Relaxed structures: Fm-3m TmN(100) on P42/mnm MgSb2O6(001)

2 cells of TmN(100) on 1 of MgSb2O6(001), with [010] along [100]; the film is strained by −2.6% and −2.6% in the plane and +1.1% along its normal. The learned potential PET-MAD placed the film on the substrate, for up to three pairs of terminations. DFT then relaxed up to 6 Å on each side of the interface, with the rest of the substrate held and the rest of the film rigid, and the same atoms of each slab alone.

The interface (4 Mg, 20 N, 24 O, 8 Sb and 20 Tm atoms), relaxed in r2SCAN+rVV10:
76
Lattice="4.6503 0 0 0 4.6503 0 0 0 56" pbc="T T F"
O 1.28 1.277 7.102
O 3.373 3.37 7.098
Sb 0 0 7.538
Mg 2.325 2.324 8.713
O 3.736 0.913 9.014
O 0.914 3.735 9.014
O 1.405 1.403 10.511
O 3.245 3.246 10.51
Sb 0.001 4.649 10.55
O 3.729 0.924 12.015
Sb 2.326 2.325 12.009
O 0.923 3.727 12.016
Mg 0 0 13.578
O 1.437 1.437 13.578
O 3.213 3.213 13.578
Sb 2.325 2.325 15.129
O 3.729 0.921 15.164
O 0.921 3.729 15.164
O 1.404 1.404 16.62
O 3.246 3.246 16.62
Sb 0 0 16.655
O 3.762 0.888 18.205
Mg 2.325 2.325 18.205
O 0.888 3.762 18.205
O 1.398 1.399 19.768
O 3.248 3.248 19.782
Sb 4.647 4.647 19.766
Sb 2.312 2.312 21.239
O 3.743 0.937 21.257
O 0.937 3.743 21.257
O 1.461 1.461 22.81
O 3.268 3.268 22.75
Mg 0.035 0.035 22.983
Sb 2.447 2.447 24.28
O 3.461 0.834 24.521
O 0.834 3.461 24.521
N 2.861 2.862 26.373
Tm 2.905 0.521 26.651
Tm 0.521 2.905 26.651
N 0.625 0.625 26.922
Tm 0.566 0.566 29.116
N 2.903 0.554 29.145
N 0.554 2.903 29.145
Tm 2.881 2.881 29.218
N 0.566 0.567 31.563
Tm 2.891 0.566 31.562
Tm 0.566 2.891 31.562
N 2.892 2.892 31.563
Tm 0.566 0.566 33.977
N 2.892 0.567 33.977
N 0.566 2.892 33.977
Tm 2.891 2.891 33.977
N 0.566 0.567 36.391
Tm 2.891 0.566 36.391
Tm 0.566 2.891 36.391
N 2.892 2.892 36.391
Tm 0.566 0.566 38.805
N 2.892 0.567 38.805
N 0.566 2.892 38.805
Tm 2.891 2.891 38.805
N 0.566 0.567 41.219
Tm 2.891 0.566 41.219
Tm 0.566 2.891 41.219
N 2.892 2.892 41.219
Tm 0.566 0.566 43.633
N 2.892 0.567 43.634
N 0.566 2.892 43.634
Tm 2.891 2.891 43.633
N 0.566 0.567 46.163
Tm 2.891 0.564 46.15
Tm 0.566 2.889 46.15
N 2.891 2.892 46.163
N 2.89 0.564 48.541
N 0.565 2.889 48.541
Tm 0.565 0.563 48.616
Tm 2.89 2.888 48.616

The slab of P42/mnm MgSb2O6(001) alone (4 Mg, 24 O and 8 Sb atoms), relaxed in r2SCAN+rVV10:
36
Lattice="4.6503 0 0 0 4.6503 0 0 0 30.72" pbc="T T F"
O 1.28 1.277 6.57
O 3.373 3.37 6.567
Sb 0 0 7.006
Mg 2.325 2.324 8.181
O 3.736 0.913 8.482
O 0.914 3.735 8.482
O 1.405 1.403 9.979
O 3.245 3.246 9.978
Sb 0.001 4.649 10.018
O 3.729 0.924 11.483
Sb 2.326 2.325 11.477
O 0.923 3.727 11.484
Mg 0 0 13.046
O 1.437 1.437 13.046
O 3.213 3.213 13.046
O 3.729 0.921 14.632
Sb 2.325 2.325 14.597
O 0.921 3.729 14.632
Sb 0 0 16.123
O 1.404 1.404 16.088
O 3.246 3.246 16.088
O 3.762 0.888 17.673
Mg 2.325 2.325 17.673
O 0.888 3.762 17.673
Sb 0 0 19.238
O 1.4 1.4 19.237
O 3.251 3.251 19.237
O 3.728 0.924 20.732
Sb 2.326 2.326 20.693
O 0.924 3.728 20.732
O 1.414 1.415 22.237
O 3.237 3.238 22.237
Mg 0 0.001 22.52
Sb 2.326 2.326 23.707
O 3.596 1.055 24.152
O 1.055 3.597 24.152

The strained slab of Fm-3m TmN(100) alone (20 N and 20 Tm atoms), relaxed in r2SCAN+rVV10:
40
Lattice="4.6503 0 0 0 4.6503 0 0 0 35.84" pbc="T T F"
N 0.525 0.527 7.146
Tm 2.85 0.527 7.102
Tm 0.525 2.852 7.102
N 2.85 2.853 7.146
N 2.85 0.527 9.45
N 0.525 2.853 9.45
Tm 0.525 0.527 9.466
Tm 2.85 2.852 9.466
N 0.526 0.528 11.884
Tm 2.85 0.527 11.884
Tm 0.525 2.852 11.884
N 2.851 2.853 11.884
Tm 0.525 0.527 14.298
N 2.851 0.528 14.298
N 0.526 2.853 14.298
Tm 2.85 2.852 14.298
N 0.526 0.528 16.712
Tm 2.85 0.527 16.712
Tm 0.525 2.852 16.712
N 2.851 2.853 16.712
Tm 0.525 0.527 19.126
N 2.851 0.528 19.127
N 0.526 2.853 19.127
Tm 2.85 2.852 19.126
N 0.526 0.528 21.541
Tm 2.85 0.527 21.541
Tm 0.525 2.852 21.541
N 2.851 2.853 21.541
Tm 0.525 0.527 23.955
N 2.851 0.528 23.955
N 0.526 2.853 23.955
Tm 2.85 2.852 23.955
N 0.525 0.529 26.485
Tm 2.85 0.525 26.471
Tm 0.525 2.85 26.471
N 2.85 2.854 26.485
Tm 0.525 0.524 28.937
N 2.85 0.526 28.863
Tm 2.85 2.849 28.937
N 0.524 2.851 28.863
